Relaxed surfaces of B10Sc6BiPb (P3m1)

Miller indices refer to the conventional cell with roughly a = 3.2 Å, c = 26.2 Å. A slab's termination, or an adsorbate's site, needn't be the most stable one. Unless it was free, the lattice is the bulk crystal's, which may come from another functional.

A (0001) slab (10 B, 1 Bi, 1 Pb and 6 Sc atoms), relaxed in r2SCAN+rVV10 with the first 14 atoms held:
18
Lattice="3.1812 0 0 -1.5906 2.755 0 0 0 37.5691" pbc="T T F"
B 1.591 0.918 11.798
B 0 1.837 11.801
Sc 0 0 13.584
B 1.591 0.918 15.321
B 0 1.837 15.32
Sc 0 0 17.076
B 1.591 0.918 18.827
B 0 1.837 18.827
Sc 0 0 20.578
B 1.591 0.918 22.333
B 0 1.837 22.334
Sc 0 0 24.071
B 0 1.837 25.849
B 1.591 0.918 25.861
Pb 0 1.837 7.431
Sc 0 0 10.129
Sc 0 0 27.515
Bi 0 1.837 30.109

A (01-14) slab (50 B, 5 Bi, 5 Pb and 30 Sc atoms), relaxed in r2SCAN+rVV10 with the first 30 atoms held:
90
Lattice="3.1812 0 0 0 28.4322 0 0 0 27.4459" pbc="T T F"
B 0 22.352 11.531
Pb 1.591 14.029 12.042
B 0 1.808 12.199
Sc 1.591 3.766 12.372
B 1.591 22.708 12.377
B 0 5.761 12.529
Sc 0 24.682 12.543
Sc 1.591 17.213 12.695
B 1.591 26.652 12.711
B 0 19.108 12.895
B 1.591 6.128 13.371
Bi 1.591 10.765 13.414
Sc 0 8.003 13.579
B 0 27.009 13.558
Sc 1.591 0.546 13.726
B 1.591 19.461 13.743
B 0 2.521 13.892
Sc 0 21.463 13.897
B 1.591 23.42 14.07
Pb 0 15.097 14.581
B 1.591 2.876 14.738
Sc 0 4.834 14.911
B 0 23.776 14.917
B 1.591 6.829 15.069
Sc 1.591 25.75 15.083
Sc 0 18.281 15.235
B 0 27.72 15.251
B 1.591 20.176 15.434
B 0 7.196 15.911
Bi 0 11.833 15.953
Sc 1.591 15.6 7.228
Sc 0 22.668 7.548
B 0 3.857 7.808
Bi 1.591 8.591 7.908
B 1.591 24.422 7.895
B 0 17.044 8.029
B 1.591 4.035 8.239
Sc 0 6.031 8.522
B 0 24.862 8.554
Sc 1.591 26.868 8.641
B 1.591 17.423 8.739
Pb 0 13.197 8.755
Sc 0 19.398 8.822
B 0 0.238 9.086
B 1.591 21.338 9.071
B 1.591 0.661 9.71
Sc 0 2.619 9.821
B 0 21.664 9.863
B 1.591 4.714 9.996
Sc 1.591 23.632 10.096
Sc 0 16.135 10.194
B 0 25.623 10.214
B 1.591 18.096 10.38
Bi 0 9.656 10.618
B 0 5.061 10.835
Sc 1.591 6.946 11.014
B 1.591 25.959 11.042
B 0 18.426 11.217
Sc 0 27.885 11.27
B 1.591 1.463 11.388
Sc 1.591 20.399 11.372
Sc 1.591 9.073 16.148
B 1.591 28.055 16.066
Sc 0 1.638 16.178
B 0 20.492 16.252
B 1.591 3.564 16.404
Sc 1.591 22.532 16.367
B 0 24.491 16.628
B 0 3.893 17.235
Sc 1.591 5.876 17.356
Pb 1.591 16.29 17.371
B 1.591 24.814 17.449
B 0 7.853 17.602
Sc 0 26.907 17.626
B 1.591 0.426 17.738
Sc 1.591 19.384 17.852
B 0 21.256 17.877
B 0 0.853 18.364
B 1.591 8.193 18.401
B 1.591 21.664 18.534
Sc 1.591 2.64 18.813
Sc 0 9.992 18.79
B 0 4.644 18.881
Bi 1.591 12.672 18.869
Sc 0 23.338 19.02
B 1.591 25.464 19.222
B 1.591 5.075 19.552
B 0 25.626 19.633
Sc 0 6.776 19.938
Pb 0 17.419 20.061

A (10-14) slab (50 B, 5 Bi, 5 Pb and 30 Sc atoms), relaxed in r2SCAN+rVV10 with the first 30 atoms held:
90
Lattice="3.1812 0 0 0 28.4322 0 0 0 27.4475" pbc="T T F"
B 0 1.809 11.532
Bi 1.591 10.053 12.01
B 0 22.353 12.2
B 1.591 1.452 12.379
Sc 1.591 20.395 12.374
B 0 18.396 12.529
Sc 0 27.911 12.545
Sc 1.591 6.935 12.692
B 1.591 25.941 12.713
B 0 5.049 12.895
Pb 1.591 13.317 13.383
B 1.591 18.037 13.375
Sc 0 16.145 13.575
B 0 25.585 13.559
B 1.591 4.704 13.746
Sc 1.591 23.614 13.727
Sc 0 2.698 13.899
B 0 21.64 13.893
B 1.591 0.741 14.072
Bi 0 8.986 14.55
B 1.591 21.285 14.74
B 0 0.384 14.918
Sc 0 19.328 14.913
B 1.591 17.328 15.069
Sc 1.591 26.843 15.085
Sc 0 5.868 15.231
B 0 24.873 15.252
B 1.591 3.981 15.434
Pb 0 12.25 15.922
B 0 16.969 15.914
Sc 1.591 8.606 7.27
Sc 0 1.493 7.55
B 0 20.289 7.815
B 1.591 28.168 7.896
B 0 7.096 7.997
Pb 1.591 15.501 7.976
B 1.591 20.117 8.25
Sc 0 18.114 8.527
Sc 1.591 25.724 8.643
B 0 27.729 8.554
B 1.591 6.741 8.724
Bi 0 10.893 8.71
Sc 0 4.761 8.815
B 1.591 2.819 9.07
B 0 23.918 9.087
B 1.591 23.496 9.71
Sc 0 21.539 9.824
B 0 2.496 9.864
B 1.591 19.434 10.006
Sc 1.591 0.529 10.098
Sc 0 8.007 10.151
B 0 26.969 10.215
B 1.591 6.065 10.372
Pb 0 14.204 10.5
B 0 19.088 10.84
Sc 1.591 17.176 11.014
B 1.591 26.634 11.043
B 0 5.739 11.212
Sc 0 24.707 11.271
Sc 1.591 3.767 11.365
B 1.591 22.697 11.389
B 1.591 24.537 16.065
Sc 1.591 15.059 16.187
Sc 0 22.524 16.179
B 0 3.665 16.26
Sc 1.591 1.62 16.363
B 1.591 20.598 16.403
B 0 28.096 16.628
B 0 20.27 17.235
Bi 1.591 7.882 17.416
Sc 1.591 18.292 17.357
B 1.591 27.767 17.447
B 0 16.314 17.604
Sc 0 25.683 17.624
B 1.591 23.735 17.737
B 0 2.873 17.879
Sc 1.591 4.745 17.9
B 1.591 15.992 18.416
B 0 23.309 18.365
B 1.591 2.454 18.532
Pb 1.591 11.389 18.664
Sc 0 14.206 18.795
Sc 1.591 21.522 18.815
B 0 19.525 18.881
Sc 0 0.795 19.019
B 1.591 27.11 19.224
B 1.591 19.094 19.555
B 0 26.946 19.638
Bi 0 6.528 19.939
Sc 0 17.401 19.952

A (10-10) slab (40 B, 4 Bi, 4 Pb and 24 Sc atoms), relaxed in r2SCAN+rVV10 with the first 30 atoms held:
72
Lattice="3.1812 0 0 0 26.2098 0 0 0 25.9199" pbc="T T F"
B 0 0 11.123
B 0 3.507 11.123
B 0 7.022 11.123
Bi 0 11.292 11.123
Pb 0 14.833 11.123
B 0 19.184 11.123
B 0 22.703 11.123
B 1.591 0 12.042
B 1.591 3.506 12.042
B 1.591 7.033 12.042
B 1.591 19.18 12.042
B 1.591 22.703 12.042
Sc 0 1.751 12.96
Sc 0 5.244 12.96
Sc 0 8.682 12.96
Sc 0 17.514 12.96
Sc 0 20.967 12.96
Sc 0 24.458 12.96
B 1.591 0 13.878
B 1.591 3.507 13.878
B 1.591 7.022 13.878
Bi 1.591 11.292 13.878
Pb 1.591 14.833 13.878
B 1.591 19.184 13.878
B 1.591 22.703 13.878
B 0 0 14.797
B 0 3.506 14.797
B 0 7.033 14.797
B 0 19.18 14.797
B 0 22.703 14.797
Sc 0 8.165 7.241
Sc 0 17.949 7.306
Sc 0 24.448 7.531
Bi 1.591 10.783 7.596
Pb 1.591 15.137 7.919
B 1.591 7.132 8.548
B 1.591 19.021 8.547
B 1.591 22.935 8.548
B 1.591 25.953 8.55
B 1.591 3.512 8.758
B 0 3.503 9.233
B 0 7.087 9.344
B 0 22.768 9.293
B 0 26.115 9.295
B 0 19.127 9.354
Sc 1.591 20.961 10.119
Sc 1.591 1.655 10.186
Sc 1.591 5.341 10.215
Sc 1.591 8.794 10.195
Sc 1.591 17.438 10.244
Sc 1.591 24.447 10.347
Sc 1.591 1.796 15.631
Sc 1.591 5.217 15.637
Sc 1.591 20.951 15.588
Sc 1.591 17.523 15.823
Sc 1.591 24.468 15.821
Sc 1.591 8.674 15.87
B 0 0.087 16.616
B 0 3.504 16.617
B 0 6.925 16.631
B 0 19.242 16.646
B 0 22.636 16.626
Pb 0 14.638 16.712
Bi 0 11.268 16.914
B 1.591 0.26 17.39
B 1.591 3.503 17.448
B 1.591 6.745 17.4
B 1.591 19.42 17.376
B 1.591 22.469 17.376
Sc 0 1.721 18.377
Sc 0 5.265 18.383
Sc 0 20.965 18.39

A (10-12) slab (40 B, 4 Bi, 4 Pb and 24 Sc atoms), relaxed in r2SCAN+rVV10 with the first 41 atoms held:
72
Lattice="3.1812 0 0 0 26.7827 0 0 0 29.4527" pbc="T T F"
Sc 1.591 3.431 11.772
B 1.591 21.273 11.769
Pb 1.591 13.193 11.947
B 0 1.542 12.313
Sc 0 19.384 12.31
Sc 1.591 6.796 12.479
B 1.591 24.705 12.49
B 1.591 17.451 12.842
B 0 4.982 13.036
Sc 0 22.802 13.029
B 1.591 1.353 13.211
B 1.591 20.895 13.566
B 0 17.259 13.74
Sc 0 26.229 13.749
B 1.591 4.805 13.937
Bi 0 9.161 13.915
Sc 1.591 15.439 14.296
B 1.591 24.327 14.288
Sc 0 2.865 14.468
B 0 20.706 14.465
Pb 0 12.626 14.643
B 1.591 0.976 15.009
Sc 1.591 18.818 15.006
Sc 0 6.229 15.175
B 0 24.138 15.186
B 0 16.884 15.538
B 1.591 4.416 15.732
Sc 1.591 22.235 15.725
B 0 0.786 15.908
B 0 20.328 16.262
B 1.591 16.692 16.436
Sc 1.591 25.662 16.445
B 0 4.238 16.633
Bi 1.591 8.594 16.611
Sc 0 14.873 16.992
B 0 23.76 16.984
Sc 1.591 2.298 17.164
B 1.591 20.14 17.161
Pb 1.591 12.059 17.339
B 0 0.409 17.705
Sc 0 18.251 17.702
B 1.591 18.554 7.868
B 0 18.462 8.328
Sc 1.591 16.517 8.915
Pb 0 13.793 9.062
Sc 1.591 20.037 9.679
B 1.591 1.926 9.984
B 0 18.059 10.161
B 0 1.828 10.446
Sc 1.591 23.34 10.444
B 1.591 5.461 10.669
B 0 21.491 10.94
B 1.591 17.848 11.048
Sc 1.591 26.66 11.095
B 0 5.382 11.164
Sc 0 16.023 11.554
B 0 24.837 11.646
Sc 1.591 5.686 17.926
B 1.591 23.627 17.872
B 0 3.81 18.395
Sc 0 21.707 18.377
B 1.591 0.273 18.546
B 1.591 19.747 19.029
Sc 0 25.235 19.1
B 1.591 3.624 19.255
B 0 19.677 19.511
Sc 0 1.721 19.738
Bi 0 7.818 19.719
B 1.591 23.288 19.736
B 0 23.178 20.196
Sc 0 4.839 20.663
Bi 1.591 6.499 22.674

A (10-10) slab (40 B, 4 Bi, 4 Pb and 24 Sc atoms), relaxed in r2SCAN+rVV10 with the first 36 atoms held:
72
Lattice="3.1812 0 0 0 26.2098 0 0 0 26.8382" pbc="T T F"
B 1.591 0 11.123
B 1.591 3.506 11.123
B 1.591 7.033 11.123
B 1.591 19.18 11.123
B 1.591 22.703 11.123
Sc 0 1.751 12.042
Sc 0 5.244 12.042
Sc 0 8.682 12.042
Sc 0 17.514 12.042
Sc 0 20.967 12.042
Sc 0 24.458 12.042
B 1.591 0 12.96
B 1.591 3.507 12.96
B 1.591 7.022 12.96
Bi 1.591 11.292 12.96
Pb 1.591 14.833 12.96
B 1.591 19.184 12.96
B 1.591 22.703 12.96
B 0 0 13.878
B 0 3.506 13.878
B 0 7.033 13.878
B 0 19.18 13.878
B 0 22.703 13.878
Sc 1.591 1.751 14.797
Sc 1.591 5.244 14.797
Sc 1.591 8.682 14.797
Sc 1.591 17.514 14.797
Sc 1.591 20.967 14.797
Sc 1.591 24.458 14.797
B 0 0 15.715
B 0 3.507 15.715
B 0 7.022 15.715
Bi 0 11.292 15.715
Pb 0 14.833 15.715
B 0 19.184 15.715
B 0 22.703 15.715
B 1.591 3.424 7.868
B 1.591 7.107 7.875
B 1.591 19.167 7.897
B 0 3.415 8.333
B 0 7.106 8.347
B 0 19.184 8.353
Sc 1.591 5.267 9.321
Sc 1.591 21.031 9.337
Sc 1.591 1.623 9.353
Sc 1.591 8.852 9.352
Sc 1.591 17.393 9.361
Sc 1.591 24.447 9.401
Bi 0 11.384 9.831
Pb 0 14.763 10.004
B 0 3.461 10.226
B 0 7.05 10.224
B 0 19.199 10.226
B 0 22.737 10.265
B 0 26.162 10.27
B 1.591 0.042 16.613
B 1.591 3.56 16.571
B 1.591 7.03 16.592
B 1.591 19.126 16.578
B 1.591 22.669 16.611
Sc 0 5.248 17.433
Sc 0 1.881 17.485
Sc 0 17.557 17.545
Sc 0 20.855 17.468
Sc 0 24.456 17.509
Sc 0 8.629 17.601
B 1.591 0.088 18.504
B 1.591 22.62 18.506
Pb 1.591 14.833 18.637
Bi 1.591 10.959 18.902
B 0 0.082 18.971
B 0 22.625 18.976

A (01-11) slab (40 B, 4 Bi, 4 Pb and 24 Sc atoms), relaxed in r2SCAN+rVV10 with the first 31 atoms held:
72
Lattice="3.1812 0 0 -1.5906 26.3542 0 0 0 27.8734" pbc="T T F"
B 1.591 19.75 11.658
B 1.591 0.48 11.837
Sc 0 9.21 11.843
Pb 1.591 15.423 12.113
Sc 0 5.791 12.202
B 0 23.347 12.204
Bi 1.591 11.902 12.483
Sc 0 2.317 12.567
B 0 19.843 12.572
B 1.591 7.655 12.93
Sc 1.591 25.188 12.934
B 1.591 4.159 13.297
Sc 1.591 21.716 13.299
B 1.591 0.672 13.664
Sc 1.591 18.282 13.659
B 0 7.763 13.842
B 0 23.538 14.03
B 0 4.255 14.211
B 0 20.038 14.398
B 0 0.768 14.577
Sc 1.591 9.498 14.583
Sc 1.591 6.079 14.942
Pb 0 15.711 14.853
B 1.591 23.635 14.944
Bi 0 12.19 15.223
Sc 1.591 2.605 15.307
B 1.591 20.131 15.312
B 0 7.943 15.67
Sc 0 25.476 15.673
B 0 4.447 16.037
Sc 0 22.004 16.038
B 1.591 7.18 7.867
B 1.591 3.543 8.244
B 0 7.237 8.341
B 0 3.579 8.709
Sc 1.591 9.073 9.15
Bi 0 11.652 9.439
B 0 19.492 9.353
Sc 1.591 5.517 9.508
B 1.591 19.553 9.805
Sc 1.591 1.902 9.904
B 0 7.394 10.214
Sc 0 24.899 10.309
B 0 3.813 10.588
Sc 0 21.495 10.6
B 0 0.34 10.994
Sc 0 17.887 11
B 1.591 7.488 11.114
B 1.591 23.287 11.345
B 1.591 3.932 11.48
B 0 0.991 16.398
Sc 0 18.487 16.413
B 1.591 8.042 16.541
B 1.591 23.798 16.758
B 1.591 4.589 16.883
B 1.591 20.285 17.079
B 1.591 1.1 17.29
Sc 0 9.735 17.389
Sc 0 6.359 17.565
B 0 23.88 17.655
Sc 0 3.02 17.97
Pb 1.591 15.96 18.027
B 0 20.351 17.955
Sc 1.591 25.752 18.364
Bi 1.591 12.131 18.545
Sc 1.591 22.159 18.678
Sc 1.591 18.968 19.149
B 1.591 1.335 19.166
B 0 24.019 19.541
B 0 1.376 19.629
B 1.591 24.07 20.007
Pb 0 16.708 20.897

A (10-11) slab (40 B, 4 Bi, 4 Pb and 24 Sc atoms), relaxed in r2SCAN+rVV10 with the first 31 atoms held:
72
Lattice="3.1812 0 0 1.5906 26.3542 0 0 0 27.7744" pbc="T T F"
B 1.591 6.311 11.658
Sc 3.181 16.842 11.842
B 1.591 25.586 11.838
Bi 1.591 10.558 12.105
B 3.181 2.719 12.204
Sc 3.181 20.276 12.203
Pb 1.591 14.079 12.475
B 3.181 6.227 12.573
Sc 3.181 23.748 12.568
Sc 1.591 0.877 12.934
B 1.591 18.406 12.93
Sc 1.591 4.351 13.299
B 1.591 21.906 13.298
Sc 1.591 7.77 13.659
B 1.591 25.394 13.664
B 3.181 18.307 13.843
B 3.181 2.527 14.031
B 3.181 21.811 14.211
B 3.181 6.023 14.398
Sc 1.591 16.554 14.582
B 3.181 25.298 14.578
Bi 3.181 10.27 14.845
B 1.591 2.431 14.944
Sc 1.591 19.988 14.943
Pb 3.181 13.791 15.215
B 1.591 5.939 15.313
Sc 1.591 23.46 15.308
Sc 3.181 0.589 15.674
B 3.181 18.118 15.67
Sc 3.181 4.063 16.039
B 3.181 21.618 16.037
B 1.591 18.976 7.898
B 3.181 18.929 8.358
B 3.181 2.972 8.955
Sc 1.591 17.052 9.155
B 3.181 6.641 9.338
B 1.591 2.916 9.417
Sc 1.591 20.651 9.542
Pb 3.181 14.335 9.565
B 1.591 6.587 9.809
Sc 1.591 24.013 9.95
Sc 3.181 1.029 10.246
B 3.181 18.719 10.221
Sc 3.181 4.657 10.589
B 3.181 22.231 10.644
Sc 3.181 8.184 11.014
B 3.181 25.63 10.986
B 1.591 18.612 11.12
B 1.591 2.763 11.305
B 1.591 22.123 11.516
Sc 3.181 7.52 16.444
B 3.181 25.143 16.402
B 1.591 17.98 16.521
B 1.591 2.272 16.718
B 1.591 21.497 16.925
B 1.591 5.708 17.113
Sc 3.181 16.324 17.326
B 1.591 25.065 17.298
B 3.181 2.2 17.595
Sc 3.181 19.604 17.589
B 3.181 5.604 17.988
Bi 1.591 9.869 18.019
Sc 3.181 23.189 18.003
Pb 1.591 13.584 18.162
Sc 1.591 0.454 18.34
Sc 1.591 3.757 18.642
B 1.591 21.255 18.804
B 1.591 24.921 19.181
Sc 1.591 6.962 19.256
B 3.181 21.213 19.271
B 3.181 24.869 19.644
Bi 3.181 8.865 21.054

A (01-12) slab (40 B, 4 Bi, 4 Pb and 24 Sc atoms), relaxed in r2SCAN+rVV10 with the first 39 atoms held:
72
Lattice="3.1812 0 0 0 26.7827 0 0 0 29.4693" pbc="T T F"
B 1.591 4.376 11.768
Bi 1.591 12.373 11.964
Sc 0 6.265 12.309
B 0 24.106 12.312
B 1.591 0.945 12.489
Sc 1.591 18.84 12.481
B 1.591 8.194 12.842
Sc 0 2.847 13.028
B 0 20.662 13.036
B 1.591 24.296 13.211
B 1.591 4.754 13.565
B 0 8.394 13.738
Sc 0 26.202 13.748
Pb 0 16.405 13.931
B 1.591 20.848 13.935
B 1.591 1.322 14.287
Sc 1.591 10.197 14.298
B 0 4.942 14.464
Sc 0 22.785 14.467
Bi 0 12.94 14.66
Sc 1.591 6.832 15.005
B 1.591 24.673 15.008
B 0 1.512 15.185
Sc 0 19.407 15.177
B 0 8.761 15.538
Sc 1.591 3.414 15.724
B 1.591 21.229 15.732
B 0 24.863 15.907
B 0 5.321 16.261
B 1.591 8.961 16.434
Sc 1.591 26.769 16.444
Pb 1.591 16.971 16.627
B 0 21.415 16.631
B 0 1.889 16.983
Sc 0 10.763 16.994
B 1.591 5.509 17.16
Sc 1.591 23.352 17.163
Bi 1.591 13.506 17.356
B 0 25.24 17.704
B 1.591 7.252 7.858
B 0 7.351 8.321
B 1.591 3.642 8.603
Sc 1.591 9.257 8.965
Bi 0 11.866 8.996
B 0 3.728 9.058
Sc 1.591 5.746 9.648
B 0 7.687 10.174
Sc 1.591 2.175 10.422
B 1.591 20.249 10.701
B 0 4.152 10.9
B 1.591 7.865 11.06
B 0 20.335 11.171
Sc 1.591 25.647 11.165
Sc 0 9.67 11.599
B 0 0.723 11.662
Sc 1.591 22.307 11.797
Sc 0 7.377 17.589
B 1.591 2.101 17.855
Sc 1.591 19.901 17.901
Sc 0 4.08 18.339
B 0 21.765 18.368
B 1.591 25.39 18.585
Sc 0 0.533 19.101
B 1.591 21.917 19.232
B 1.591 2.532 19.703
Pb 0 17.639 19.786
Sc 0 23.788 19.77
B 0 2.622 20.162
B 1.591 25.718 20.45
Sc 0 20.688 20.574
B 0 25.815 20.91
Pb 1.591 18.688 22.586
